Relaxed structures from a DFT study of O on C's site at the extrinsic stacking fault on (111) in SiC (F-43m)

They can include metastable forms and reference structures, such as a clean host or a free molecule. Learned potentials proposed many of the starting structures, and made any amorphous part.

A guest at one site (C119OSi120), relaxed in r2SCAN with forces of up to 0.13 eV/Å left:
240
Lattice="9.2414 -5.3355 0 0 10.671 0 0 0 25.1666" pbc="T T T"
C 4.621 -2.668 1.877
C 7.701 -2.668 1.877
C 0 0 1.877
C 3.08 0 1.878
C 6.161 0 1.877
C 1.541 2.668 1.877
C 4.621 2.667 1.877
C 7.702 2.667 1.878
C 0 5.335 1.878
C 3.082 5.335 1.877
C 6.162 5.335 1.878
C 1.541 8.003 1.878
Si 6.162 -3.556 2.504
Si 1.54 -0.889 2.504
Si 4.621 -0.889 2.504
Si 7.701 -0.889 2.503
Si 0 1.779 2.503
Si 3.081 1.779 2.504
Si 6.161 1.779 2.504
Si 1.541 4.447 2.504
Si 4.622 4.447 2.503
Si 7.702 4.447 2.505
Si 0.001 7.114 2.505
Si 3.081 7.114 2.504
C 6.162 -3.552 4.392
C 1.541 -0.885 4.393
C 4.62 -0.885 4.392
C 7.701 -0.884 4.392
C 0.001 1.784 4.392
C 3.081 1.783 4.392
C 6.161 1.783 4.394
C 1.541 4.452 4.392
C 4.622 4.451 4.392
C 7.702 4.45 4.393
C 0.001 7.119 4.393
C 3.082 7.119 4.393
Si 7.702 -4.441 5.017
Si 3.081 -1.773 5.02
Si 6.16 -1.773 5.017
Si 1.541 0.895 5.018
Si 4.62 0.894 5.018
Si 7.701 0.895 5.02
Si 0.001 3.563 5.018
Si 3.082 3.563 5.017
Si 6.162 3.562 5.02
Si 1.541 6.231 5.019
Si 4.623 6.23 5.019
Si 0.001 8.898 5.019
C 7.702 -4.437 6.907
C 3.08 -1.769 6.91
C 6.16 -1.768 6.905
C 1.541 0.899 6.907
C 4.619 0.898 6.908
C 7.701 0.9 6.91
C 0.001 3.568 6.906
C 3.083 3.567 6.905
C 6.162 3.566 6.91
C 1.542 6.235 6.91
C 4.623 6.234 6.908
C 0.001 8.902 6.909
Si 4.622 -2.658 7.533
Si 7.699 -2.656 7.528
Si 0.001 0.01 7.53
Si 3.079 0.01 7.535
Si 6.16 0.01 7.532
Si 1.544 2.68 7.528
Si 4.621 2.677 7.533
Si 7.702 2.679 7.537
Si 0.001 5.347 7.533
Si 3.083 5.346 7.532
Si 6.164 5.345 7.535
Si 1.54 8.014 7.537
C 4.621 -2.655 9.422
C 7.697 -2.65 9.414
C 0.001 0.018 9.422
C 3.077 0.012 9.428
C 6.159 0.014 9.42
C 1.546 2.685 9.414
C 4.622 2.68 9.422
C 7.703 2.683 9.43
C 3.084 5.35 9.42
C 6.165 5.348 9.427
C 0.001 5.35 9.422
C 1.54 8.019 9.43
Si 7.699 -0.872 10.049
Si 0.001 1.808 10.031
Si 1.543 4.463 10.049
Si 6.161 -3.543 10.052
Si 1.536 -0.873 10.058
Si 4.62 -0.877 10.053
Si 3.082 1.793 10.052
Si 6.161 1.791 10.056
Si 4.623 4.458 10.053
Si 7.707 4.462 10.058
Si 0.001 7.127 10.06
Si 3.082 7.127 10.055
C 6.162 -3.544 11.947
C 4.617 -0.879 11.947
C 7.697 -0.869 11.941
C 0.001 1.821 11.916
C 3.081 1.792 11.947
C 6.164 1.792 11.948
C 1.546 4.467 11.942
C 4.626 4.457 11.947
C 3.08 7.127 11.947
C 1.525 -0.865 11.975
C 7.718 4.47 11.975
C 0.001 7.128 11.953
Si 0 0.064 12.498
Si 4.616 -2.658 12.575
Si 7.697 -2.64 12.562
Si 3.082 0.012 12.57
Si 6.157 0.012 12.575
Si 1.546 2.696 12.562
Si 4.627 2.678 12.575
Si 7.704 2.675 12.587
Si 0.001 5.346 12.574
Si 3.086 5.347 12.575
Si 6.16 5.347 12.57
Si 1.54 8.009 12.587
O 9.239 -4.893 14.277
C 7.691 -2.642 14.451
C 3.046 -0.004 14.453
C 6.141 -0.015 14.459
C 7.677 2.62 14.461
C 1.552 2.691 14.452
C 4.625 2.662 14.459
C 0 5.331 14.457
C 3.102 5.321 14.459
C 6.195 5.331 14.453
C 1.568 7.952 14.46
C 4.618 7.997 14.459
Si 7.664 -4.387 15.085
Si 6.145 -1.777 15.092
Si 1.575 0.945 15.085
Si 4.611 0.885 15.093
Si 7.692 0.867 15.098
Si 6.173 3.541 15.091
Si 0.001 3.567 15.084
Si 3.097 3.557 15.092
Si 1.55 6.202 15.099
Si 4.631 6.221 15.093
Si 3.069 8.877 15.09
Si 0.004 8.674 15.183
C 6.159 -1.798 16.984
C 1.521 0.867 16.953
C 4.616 0.871 16.983
C 7.693 0.864 16.988
C 0 3.547 16.977
C 3.082 3.538 16.984
C 6.167 3.537 16.983
C 1.549 6.199 16.989
C 4.626 6.207 16.983
C 7.721 6.203 16.952
C 0 8.833 17.041
C 3.075 8.873 16.983
Si 7.706 -2.679 17.606
Si 3.076 -0.021 17.602
Si 6.156 -0.02 17.616
Si 7.695 2.63 17.637
Si 1.536 2.656 17.606
Si 4.622 2.65 17.612
Si 0 5.324 17.614
Si 3.085 5.315 17.616
Si 6.166 5.315 17.602
Si 1.547 7.966 17.637
Si 4.62 7.986 17.612
Si 0 10.633 17.604
C 7.703 -2.683 19.491
C 3.074 -0.012 19.489
C 6.157 -0.015 19.501
C 7.693 2.65 19.515
C 1.539 2.652 19.491
C 4.621 2.653 19.497
C 0 5.322 19.499
C 3.085 5.32 19.501
C 6.167 5.323 19.489
C 1.549 7.985 19.515
C 4.621 7.989 19.497
C 0 10.657 19.494
Si 4.617 -0.903 20.125
Si 7.701 -0.903 20.126
Si 0 1.764 20.125
Si 3.079 1.765 20.122
Si 6.156 1.763 20.136
Si 1.541 4.432 20.126
Si 4.625 4.432 20.125
Si 7.701 4.432 20.128
Si 0 7.1 20.132
Si 3.085 7.098 20.136
Si 6.163 7.101 20.122
Si 1.541 9.767 20.129
C 4.618 -0.899 22.012
C 7.701 -0.9 22.012
C 0 1.769 22.011
C 3.08 1.768 22.01
C 6.158 1.766 22.02
C 1.541 4.436 22.012
C 4.624 4.436 22.012
C 7.702 4.437 22.014
C 0 7.103 22.017
C 3.084 7.102 22.02
C 6.162 7.104 22.01
C 1.54 9.772 22.014
Si 6.16 -1.788 22.639
Si 1.54 0.881 22.641
Si 4.618 0.879 22.643
Si 7.701 0.879 22.643
Si 0 3.548 22.64
Si 3.082 3.548 22.639
Si 6.162 3.547 22.642
Si 1.541 6.214 22.643
Si 4.624 6.215 22.643
Si 7.702 6.216 22.641
Si 0 8.883 22.642
Si 3.08 8.883 22.642
C 6.161 -1.784 24.527
C 1.54 0.885 24.528
C 4.619 0.883 24.53
C 7.701 0.883 24.53
C 0 3.552 24.528
C 3.081 3.552 24.527
C 6.162 3.552 24.53
C 1.541 6.219 24.53
C 4.623 6.219 24.53
C 7.702 6.22 24.528
C 0 8.887 24.53
C 3.08 8.887 24.53
Si 7.702 -2.672 25.155
Si 3.08 -0.005 25.156
Si 6.161 -0.005 25.156
Si 1.54 2.664 25.155
Si 4.621 2.663 25.156
Si 7.701 2.663 25.157
Si 0 5.331 25.156
Si 3.082 5.331 25.156
Si 6.162 5.331 25.156
Si 1.541 7.999 25.157
Si 4.621 7.999 25.156
Si 0.001 10.667 25.156

A guest at one site (C119OSi120), relaxed in r2SCAN:
240
Lattice="9.2414 -5.3355 0 0 10.671 0 0 0 25.1666" pbc="T T T"
C 4.624 -2.666 1.881
C 7.705 -2.667 1.881
C 0.003 0.002 1.881
C 3.084 0.002 1.882
C 6.165 0.001 1.881
C 1.544 2.67 1.882
C 4.624 2.67 1.882
C 7.704 2.669 1.88
C 0.003 5.337 1.881
C 3.083 5.338 1.881
C 6.164 5.337 1.88
C 1.543 8.006 1.881
Si 6.164 -3.556 2.507
Si 1.543 -0.887 2.508
Si 4.624 -0.888 2.508
Si 7.704 -0.889 2.507
Si 0.003 1.78 2.508
Si 3.084 1.78 2.509
Si 6.163 1.779 2.507
Si 1.543 4.448 2.508
Si 4.623 4.448 2.507
Si 7.704 4.448 2.507
Si 0.003 7.116 2.507
Si 3.082 7.116 2.507
C 1.539 -0.889 4.397
C 4.62 -0.89 4.397
C 7.701 -0.891 4.396
C 0 1.778 4.397
C 3.08 1.778 4.397
C 6.16 1.777 4.396
C 9.24 1.778 4.395
C 1.539 4.446 4.397
C 4.619 4.446 4.396
C 7.7 4.445 4.395
C 3.079 7.114 4.396
C 6.16 7.113 4.395
Si 6.16 -1.781 5.022
Si 9.24 -1.78 5.024
Si 1.539 0.888 5.024
Si 4.619 0.888 5.023
Si 7.7 0.887 5.021
Si 3.078 3.556 5.023
Si 6.159 3.556 5.021
Si 9.24 3.556 5.021
Si 1.538 6.225 5.022
Si 4.618 6.224 5.021
Si 7.699 6.224 5.021
Si 3.079 8.892 5.024
C 6.157 -1.783 6.912
C 9.237 -1.782 6.913
C 1.535 0.886 6.913
C 4.615 0.885 6.913
C 7.696 0.884 6.908
C 3.074 3.554 6.913
C 6.155 3.553 6.91
C 9.236 3.554 6.91
C 1.534 6.224 6.912
C 4.613 6.223 6.908
C 7.696 6.222 6.91
C 3.075 8.89 6.913
Si 7.697 -2.673 7.539
Si 3.074 -0.003 7.541
Si 6.156 -0.005 7.536
Si 9.236 -0.003 7.537
Si 1.534 2.663 7.541
Si 4.614 2.664 7.537
Si 7.695 2.661 7.531
Si 3.074 5.333 7.536
Si 6.152 5.334 7.531
Si 9.235 5.332 7.533
Si 1.534 8.002 7.539
Si 4.615 8 7.537
C 7.695 -2.676 9.431
C 3.069 -0.005 9.433
C 6.153 -0.008 9.424
C 9.234 -0.005 9.425
C 1.53 2.66 9.433
C 4.611 2.662 9.426
C 7.691 2.656 9.416
C 3.069 5.333 9.424
C 6.145 5.333 9.416
C 9.228 5.328 9.425
C 1.531 8.002 9.431
C 4.612 7.999 9.425
Si 7.678 4.433 10.033
Si 9.233 -3.568 10.062
Si 4.612 -0.895 10.06
Si 7.694 -0.895 10.057
Si 3.072 1.774 10.064
Si 6.15 1.769 10.053
Si 9.232 1.772 10.055
Si 1.532 4.442 10.06
Si 4.607 4.442 10.053
Si 3.072 7.111 10.057
Si 6.151 7.109 10.055
Si 1.527 9.78 10.062
C 6.148 1.766 11.945
C 4.603 4.442 11.945
C 7.665 4.425 11.916
C 9.231 -3.582 11.978
C 4.611 -0.893 11.952
C 7.697 -0.897 11.95
C 3.071 1.773 11.957
C 9.233 1.773 11.95
C 1.533 4.439 11.952
C 3.072 7.114 11.95
C 6.152 7.109 11.95
C 1.513 9.786 11.978
Si 9.186 5.303 12.499
Si 7.694 -2.671 12.573
Si 3.077 0 12.592
Si 6.156 -0.008 12.579
Si 9.238 -0.008 12.579
Si 1.538 2.664 12.592
Si 4.614 2.664 12.577
Si 7.682 2.651 12.566
Si 3.071 5.336 12.579
Si 6.137 5.328 12.566
Si 1.534 7.998 12.573
Si 4.612 8.004 12.579
O 8.846 5.107 14.267
C 4.627 -2.659 14.463
C 7.725 -2.693 14.456
C 3.138 0.007 14.466
C 6.188 -0.011 14.463
C 7.689 2.647 14.455
C 1.575 2.714 14.466
C 4.627 2.672 14.46
C 0.01 5.337 14.463
C 6.137 5.335 14.455
C 3.085 5.364 14.463
C 1.53 8.036 14.456
Si 3.091 -1.757 15.094
Si 6.173 -1.784 15.097
Si 4.648 0.894 15.102
Si 7.712 0.876 15.095
Si 9.214 3.502 15.087
Si 0.024 3.555 15.094
Si 3.098 3.578 15.102
Si 6.156 3.554 15.089
Si 1.542 6.237 15.097
Si 4.614 6.241 15.095
Si 7.64 6.229 15.087
Si 1.72 0.993 15.189
C 7.734 -4.451 16.955
C 3.098 -1.761 16.987
C 6.182 -1.772 16.987
C 1.598 0.922 17.05
C 4.65 0.897 16.992
C 7.722 0.899 16.988
C 0.024 3.563 16.987
C 3.102 3.579 16.992
C 6.173 3.564 16.981
C 1.556 6.24 16.987
C 4.64 6.238 16.988
C 0.013 8.923 16.955
Si 4.638 -2.656 17.615
Si 7.725 -2.66 17.605
Si 0.039 0.022 17.608
Si 3.12 0.016 17.641
Si 6.184 0.008 17.619
Si 1.574 2.694 17.641
Si 4.634 2.675 17.617
Si 7.712 2.68 17.609
Si 0.019 5.345 17.615
Si 6.177 5.339 17.609
Si 3.099 5.352 17.619
Si 1.559 8.02 17.605
C 4.637 -2.658 19.501
C 7.719 -2.665 19.493
C 0.016 0.009 19.498
C 3.104 0.004 19.52
C 6.18 0.006 19.505
C 1.555 2.686 19.52
C 4.636 2.677 19.503
C 7.717 2.679 19.495
C 0.016 5.344 19.501
C 3.095 5.348 19.505
C 6.179 5.343 19.495
C 1.551 8.017 19.493
Si 6.176 -3.55 20.126
Si 1.556 -0.88 20.132
Si 4.64 -0.884 20.14
Si 7.719 -0.884 20.129
Si 0.016 1.788 20.132
Si 3.096 1.788 20.136
Si 6.176 1.787 20.129
Si 1.555 4.46 20.14
Si 4.636 4.455 20.129
Si 7.717 4.456 20.128
Si 0.014 7.124 20.126
Si 3.094 7.127 20.129
C 6.173 -3.551 22.014
C 1.551 -0.882 22.018
C 4.636 -0.884 22.024
C 7.715 -0.885 22.016
C 0.012 1.785 22.018
C 3.093 1.786 22.022
C 6.174 1.785 22.016
C 1.553 4.457 22.024
C 4.633 4.454 22.016
C 7.712 4.453 22.015
C 0.011 7.122 22.014
C 3.091 7.124 22.016
Si 7.712 -4.441 22.644
Si 3.092 -1.771 22.646
Si 6.174 -1.774 22.647
Si 1.551 0.896 22.646
Si 4.633 0.895 22.647
Si 7.713 0.895 22.643
Si 0.013 3.563 22.646
Si 3.092 3.565 22.647
Si 6.172 3.563 22.644
Si 1.551 6.234 22.647
Si 4.631 6.232 22.643
Si 0.01 8.899 22.644
C 7.708 -4.442 24.532
C 3.088 -1.774 24.533
C 6.17 -1.775 24.534
C 1.548 0.894 24.534
C 4.629 0.894 24.534
C 7.709 0.893 24.531
C 0.008 3.561 24.533
C 3.089 3.562 24.534
C 6.168 3.561 24.532
C 1.548 6.231 24.534
C 4.628 6.23 24.531
C 0.007 8.897 24.532
Si 4.628 -2.664 25.159
Si 7.709 -2.665 25.16
Si 0.007 0.004 25.159
Si 3.088 0.004 25.16
Si 6.169 0.003 25.16
Si 1.547 2.672 25.16
Si 4.628 2.672 25.16
Si 7.707 2.671 25.159
Si 0.007 5.339 25.159
Si 3.087 5.341 25.16
Si 6.167 5.339 25.159
Si 1.547 8.008 25.16

A guest at one site (C119OSi120), relaxed in r2SCAN:
240
Lattice="9.2414 -5.3355 0 0 10.671 0 0 0 25.1666" pbc="T T T"
C 4.621 -2.668 1.88
C 7.702 -2.669 1.88
C 0.001 0 1.88
C 3.082 0 1.88
C 6.162 0 1.88
C 1.541 2.667 1.88
C 4.621 2.668 1.88
C 7.702 2.668 1.879
C 0.001 5.335 1.88
C 3.08 5.335 1.88
C 6.16 5.335 1.88
C 1.541 8.004 1.879
Si 6.161 -3.558 2.506
Si 1.541 -0.89 2.506
Si 4.622 -0.89 2.506
Si 7.702 -0.891 2.506
Si 0.001 1.777 2.506
Si 3.081 1.777 2.506
Si 6.162 1.778 2.505
Si 1.54 4.444 2.506
Si 4.62 4.445 2.506
Si 7.701 4.446 2.506
Si 0.001 7.113 2.505
Si 3.081 7.113 2.505
C 4.623 -0.895 4.394
C 7.702 -0.897 4.393
C 0.001 1.772 4.394
C 3.082 1.772 4.394
C 6.163 1.773 4.392
C 1.54 4.439 4.393
C 4.619 4.44 4.394
C 7.701 4.441 4.393
C 0.001 7.107 4.392
C 3.08 7.108 4.392
C 6.161 7.108 4.394
C 1.541 9.776 4.393
Si 6.163 -1.786 5.022
Si 1.541 0.883 5.02
Si 4.624 0.883 5.019
Si 7.702 0.881 5.018
Si 0.001 3.549 5.022
Si 3.08 3.549 5.022
Si 6.161 3.551 5.018
Si 1.541 6.216 5.018
Si 4.619 6.219 5.019
Si 7.701 6.219 5.02
Si 0.001 8.886 5.017
Si 3.082 8.886 5.018
C 6.164 -1.792 6.911
C 1.541 0.879 6.907
C 4.625 0.88 6.905
C 7.702 0.874 6.904
C 0.001 3.544 6.911
C 3.079 3.543 6.911
C 6.16 3.547 6.905
C 1.541 6.209 6.904
C 4.617 6.215 6.905
C 7.701 6.214 6.907
C 0.001 8.88 6.904
C 3.083 8.882 6.905
Si 7.705 -2.682 7.541
Si 3.086 -0.009 7.527
Si 6.162 -0.014 7.535
Si 1.538 2.654 7.541
Si 4.621 2.656 7.535
Si 7.7 2.651 7.524
Si 0.001 5.322 7.534
Si 3.08 5.321 7.535
Si 6.156 5.327 7.527
Si 1.542 7.986 7.524
Si 4.622 7.992 7.535
Si 0.001 10.659 7.529
C 7.707 -2.687 9.435
C 3.088 -0.009 9.409
C 6.161 -0.02 9.423
C 1.535 2.649 9.435
C 7.698 2.642 9.405
C 4.62 2.654 9.423
C 0.001 5.318 9.422
C 3.081 5.315 9.423
C 6.154 5.326 9.409
C 1.545 7.977 9.405
C 4.623 7.989 9.423
C 0.001 10.648 9.417
Si 6.157 1.757 10.049
Si 7.683 4.418 10.016
Si 0.001 7.097 10.044
Si 3.086 7.093 10.049
Si 1.56 9.754 10.016
Si 4.618 -0.903 10.059
Si 7.703 -0.905 10.061
Si 0.001 1.749 10.071
Si 3.081 1.765 10.059
Si 1.54 4.431 10.061
Si 4.625 4.433 10.059
Si 6.162 7.1 10.059
C 6.151 1.752 11.939
C 7.672 4.401 11.886
C 0.001 7.098 11.938
C 3.092 7.088 11.939
C 1.571 9.737 11.886
C 4.606 -0.899 11.957
C 7.703 -0.907 11.954
C 0.001 1.708 12.003
C 3.078 1.77 11.953
C 1.539 4.429 11.954
C 4.637 4.437 11.957
C 6.165 7.105 11.953
Si 0.001 10.536 12.429
Si 7.7 -2.683 12.594
Si 3.055 -0.004 12.585
Si 6.148 -0.018 12.578
Si 7.686 2.634 12.553
Si 1.543 2.653 12.594
Si 4.623 2.659 12.578
Si 0.001 5.324 12.577
Si 3.094 5.318 12.578
Si 6.188 5.331 12.585
Si 1.557 7.969 12.553
Si 4.62 7.994 12.578
O 0.001 10.101 14.044
C 7.671 2.615 14.445
C 1.571 7.951 14.445
C 4.616 -2.652 14.464
C 7.69 -2.598 14.469
C 2.964 0.03 14.478
C 6.115 0.006 14.464
C 1.552 2.738 14.469
C 4.627 2.683 14.464
C 3.128 5.341 14.464
C 0.001 5.356 14.463
C 6.278 5.366 14.478
Si 0.001 8.737 15.017
Si 3.06 -1.761 15.095
Si 6.142 -1.757 15.1
Si 4.566 0.906 15.097
Si 7.671 0.869 15.094
Si 0.001 3.597 15.097
Si 3.1 3.579 15.1
Si 6.183 3.575 15.095
Si 1.572 6.205 15.094
Si 4.676 6.241 15.097
Si 7.849 -4.314 15.194
Si 1.393 1.022 15.194
C 0.001 8.936 16.911
C 3.08 -1.755 16.988
C 6.158 -1.754 16.993
C 4.615 0.91 16.991
C 7.699 0.906 16.986
C 0.001 3.578 16.994
C 3.084 3.582 16.993
C 6.162 3.58 16.988
C 1.543 6.242 16.986
C 4.627 6.245 16.991
C 7.689 -4.407 17.058
C 1.554 0.929 17.058
Si 4.622 -2.647 17.616
Si 7.697 -2.632 17.641
Si 0.001 0.034 17.621
Si 3.086 0.022 17.631
Si 6.156 0.022 17.616
Si 1.546 2.704 17.641
Si 4.621 2.688 17.616
Si 7.702 2.694 17.594
Si 0.001 5.355 17.616
Si 3.086 5.357 17.616
Si 6.157 5.358 17.63
Si 1.541 8.029 17.594
C 4.621 -2.651 19.503
C 7.702 -2.643 19.52
C 0.001 0.008 19.509
C 3.085 0.012 19.515
C 6.161 0.018 19.504
C 1.541 2.692 19.52
C 4.621 2.684 19.503
C 7.708 2.688 19.487
C 6.157 5.348 19.515
C 0.001 5.354 19.504
C 3.081 5.353 19.504
C 1.535 8.023 19.487
Si 6.16 -3.542 20.135
Si 1.542 -0.875 20.133
Si 4.624 -0.875 20.136
Si 7.702 -0.868 20.138
Si 0.001 1.793 20.135
Si 3.082 1.793 20.135
Si 6.164 1.796 20.125
Si 1.54 4.467 20.138
Si 4.619 4.461 20.136
Si 7.701 4.46 20.133
Si 0.001 7.132 20.125
Si 3.079 7.132 20.125
C 6.161 -3.546 22.021
C 1.542 -0.88 22.02
C 4.624 -0.879 22.022
C 7.702 -0.875 22.023
C 0.001 1.788 22.021
C 3.082 1.79 22.021
C 6.164 1.792 22.014
C 1.54 4.461 22.023
C 4.618 4.457 22.022
C 7.701 4.456 22.02
C 0.001 7.127 22.014
C 3.079 7.127 22.014
Si 7.701 -4.437 22.646
Si 3.082 -1.768 22.646
Si 6.163 -1.768 22.648
Si 1.541 0.898 22.646
Si 4.623 0.9 22.645
Si 7.703 0.902 22.645
Si 0.001 3.568 22.647
Si 3.08 3.568 22.648
Si 6.16 3.568 22.646
Si 1.54 6.238 22.645
Si 4.619 6.236 22.645
Si 0.001 8.903 22.645
C 7.701 -4.441 24.533
C 3.082 -1.773 24.533
C 6.162 -1.773 24.535
C 1.541 0.894 24.533
C 4.623 0.895 24.532
C 7.702 0.896 24.533
C 0.001 3.562 24.534
C 3.08 3.562 24.535
C 6.161 3.563 24.533
C 1.54 6.232 24.533
C 4.62 6.231 24.532
C 0.001 8.898 24.533
Si 4.621 -2.663 25.16
Si 7.702 -2.664 25.16
Si 0.001 0.005 25.159
Si 3.082 0.005 25.159
Si 6.162 0.005 25.159
Si 1.541 2.672 25.16
Si 4.621 2.673 25.16
Si 7.702 2.673 25.159
Si 0.001 5.341 25.159
Si 3.08 5.341 25.159
Si 6.16 5.34 25.159
Si 1.541 8.009 25.159

A guest at one site (C119OSi120), relaxed in r2SCAN:
240
Lattice="9.2414 -5.3355 0 0 10.671 0 0 0 25.1666" pbc="T T T"
C 9.24 -5.334 1.878
C 4.619 -2.666 1.878
C 7.7 -2.667 1.878
C 3.078 0.002 1.879
C 6.159 0 1.879
C 9.24 0.001 1.879
C 1.539 2.67 1.878
C 4.619 2.669 1.879
C 7.699 2.668 1.878
C 3.079 5.338 1.879
C 6.16 5.337 1.878
C 1.538 8.005 1.879
Si 6.158 -3.555 2.505
Si 9.239 -3.555 2.506
Si 1.537 -0.887 2.507
Si 4.617 -0.887 2.507
Si 7.698 -0.888 2.506
Si 3.078 1.781 2.507
Si 6.157 1.78 2.507
Si 9.238 1.78 2.507
Si 1.538 4.45 2.507
Si 4.619 4.449 2.506
Si 7.699 4.448 2.506
Si 3.077 7.117 2.507
C 6.152 -3.551 4.392
C 9.233 -3.551 4.393
C 1.531 -0.883 4.394
C 4.61 -0.884 4.394
C 7.692 -0.885 4.392
C 3.071 1.785 4.394
C 6.15 1.783 4.394
C 9.232 1.784 4.394
C 1.532 4.454 4.394
C 4.613 4.453 4.392
C 7.693 4.451 4.393
C 3.071 7.121 4.394
Si 7.692 -4.44 5.02
Si 3.069 -1.771 5.024
Si 6.15 -1.772 5.02
Si 9.232 -1.772 5.02
Si 1.531 0.895 5.022
Si 4.608 0.895 5.024
Si 7.69 0.894 5.02
Si 3.072 3.565 5.02
Si 6.151 3.562 5.02
Si 9.232 3.563 5.022
Si 1.53 6.234 5.024
Si 4.61 6.232 5.02
C 7.685 -4.436 6.906
C 3.063 -1.768 6.914
C 6.143 -1.768 6.906
C 9.227 -1.768 6.907
C 1.524 0.899 6.91
C 4.599 0.897 6.913
C 7.684 0.896 6.906
C 3.067 3.569 6.906
C 6.145 3.565 6.907
C 9.226 3.567 6.91
C 1.523 6.24 6.913
C 4.603 6.236 6.906
Si 9.224 -5.325 7.536
Si 4.603 -2.657 7.537
Si 7.682 -2.656 7.529
Si 3.057 0.008 7.548
Si 6.141 0.01 7.535
Si 9.225 0.011 7.535
Si 1.527 2.679 7.531
Si 4.604 2.677 7.535
Si 7.685 2.674 7.531
Si 3.062 5.349 7.535
Si 6.142 5.347 7.529
Si 1.522 8.02 7.548
C 9.211 -5.318 9.423
C 4.597 -2.654 9.424
C 7.675 -2.649 9.412
C 3.046 0.008 9.444
C 6.134 0.015 9.422
C 9.222 0.014 9.422
C 1.526 2.681 9.414
C 4.6 2.679 9.422
C 7.683 2.675 9.414
C 6.132 5.35 9.412
C 3.054 5.352 9.422
C 1.516 8.029 9.444
Si 6.139 -3.544 10.048
Si 9.218 -3.533 10.036
Si 7.677 -0.869 10.046
Si 4.592 4.458 10.046
Si 7.669 4.455 10.036
Si 1.491 -0.86 10.104
Si 4.594 -0.876 10.061
Si 3.06 1.789 10.058
Si 6.143 1.794 10.055
Si 9.222 1.792 10.058
Si 1.518 4.455 10.055
Si 3.057 7.131 10.061
C 6.141 -3.545 11.941
C 9.208 -3.492 11.908
C 7.671 -0.853 11.932
C 7.628 4.443 11.908
C 4.574 4.455 11.932
C 4.59 -0.876 11.955
C 1.439 -0.83 12.039
C 3.061 1.788 11.953
C 6.145 1.799 11.953
C 9.224 1.792 11.953
C 1.515 4.45 11.953
C 3.054 7.135 11.955
Si 7.676 -2.62 12.549
Si 6.107 5.334 12.549
Si 9.031 -5.213 12.616
Si 4.603 -2.657 12.573
Si 3.046 0.015 12.595
Si 6.139 0.023 12.571
Si 9.222 0.01 12.572
Si 1.517 2.664 12.569
Si 4.603 2.68 12.572
Si 7.694 2.69 12.569
Si 3.05 5.344 12.571
Si 1.511 8.027 12.595
C 7.682 -2.604 14.429
C 6.097 5.322 14.429
C 4.633 -2.674 14.46
C 3.16 -0.009 14.479
C 6.189 0.026 14.459
C 1.521 2.588 14.469
C 4.637 2.664 14.461
C 7.761 2.725 14.469
C 0.012 5.324 14.461
C 3.072 5.299 14.459
C 1.588 7.939 14.479
Si 7.663 -4.423 14.86
O 0.53 -0.305 14.851
Si 3.113 -1.797 15.106
Si 6.165 -1.761 15.09
Si 9.24 -1.796 15.091
Si 4.671 0.894 15.1
Si 7.732 0.899 15.096
Si 3.088 3.527 15.096
Si 6.176 3.568 15.091
Si 1.562 6.18 15.1
Si 4.608 6.213 15.09
Si 1.695 0.847 15.196
Si 0.115 8.78 15.196
C 7.755 -4.477 16.865
C 3.101 -1.79 17
C 6.181 -1.791 16.98
C 1.597 0.891 17.04
C 4.654 0.879 16.994
C 7.725 0.877 16.989
C 0.024 3.543 16.981
C 3.103 3.543 16.989
C 6.185 3.544 16.981
C 1.566 6.202 16.994
C 4.642 6.214 16.98
C 0.027 8.843 17.04
Si 4.645 -2.681 17.614
Si 7.728 -2.702 17.568
Si 0.026 -0.014 17.592
Si 3.124 -0.014 17.642
Si 6.188 -0.016 17.616
Si 7.714 2.646 17.633
Si 1.566 2.668 17.633
Si 4.646 2.658 17.615
Si 0.022 5.319 17.615
Si 3.108 5.321 17.616
Si 6.204 5.33 17.568
Si 1.575 7.973 17.642
C 4.641 -2.679 19.501
C 7.721 -2.689 19.472
C 0.017 -0.009 19.487
C 3.107 -0.012 19.518
C 6.182 -0.013 19.502
C 1.56 2.665 19.512
C 4.641 2.658 19.501
C 7.714 2.653 19.512
C 0.019 5.323 19.501
C 3.103 5.325 19.502
C 6.19 5.33 19.472
C 1.564 7.987 19.518
Si 6.184 -3.57 20.117
Si 1.558 -0.899 20.129
Si 4.644 -0.903 20.137
Si 7.72 -0.908 20.118
Si 0.016 1.768 20.122
Si 3.1 1.772 20.135
Si 6.177 1.765 20.135
Si 1.56 4.44 20.135
Si 4.647 4.44 20.118
Si 7.719 4.438 20.122
Si 0.016 7.101 20.135
Si 3.104 7.102 20.137
C 6.176 -3.565 22.008
C 1.551 -0.895 22.016
C 4.635 -0.898 22.021
C 7.715 -0.901 22.009
C 0.012 1.771 22.011
C 3.094 1.773 22.019
C 6.172 1.769 22.019
C 1.554 4.442 22.019
C 4.638 4.442 22.009
C 7.714 4.44 22.011
C 0.012 7.106 22.019
C 3.096 7.106 22.021
Si 7.713 -4.453 22.64
Si 3.092 -1.785 22.645
Si 6.174 -1.788 22.642
Si 1.551 0.884 22.643
Si 4.632 0.882 22.647
Si 7.712 0.879 22.642
Si 0.012 3.55 22.641
Si 3.095 3.554 22.642
Si 6.174 3.551 22.641
Si 1.553 6.219 22.647
Si 4.636 6.219 22.642
Si 0.01 8.887 22.643
C 7.707 -4.449 24.528
C 3.085 -1.781 24.531
C 6.168 -1.783 24.53
C 1.545 0.887 24.53
C 4.626 0.886 24.533
C 7.706 0.884 24.53
C 0.006 3.554 24.529
C 3.088 3.556 24.53
C 6.167 3.554 24.529
C 1.546 6.223 24.533
C 4.628 6.222 24.53
C 0.005 8.89 24.53
Si 4.625 -2.67 25.158
Si 7.706 -2.671 25.157
Si 0.004 -0.002 25.158
Si 3.084 -0.002 25.159
Si 6.165 -0.004 25.158
Si 1.546 2.667 25.157
Si 4.626 2.666 25.158
Si 7.705 2.664 25.157
Si 0.005 5.333 25.158
Si 3.086 5.334 25.158
Si 6.167 5.333 25.157
Si 1.544 8.002 25.159
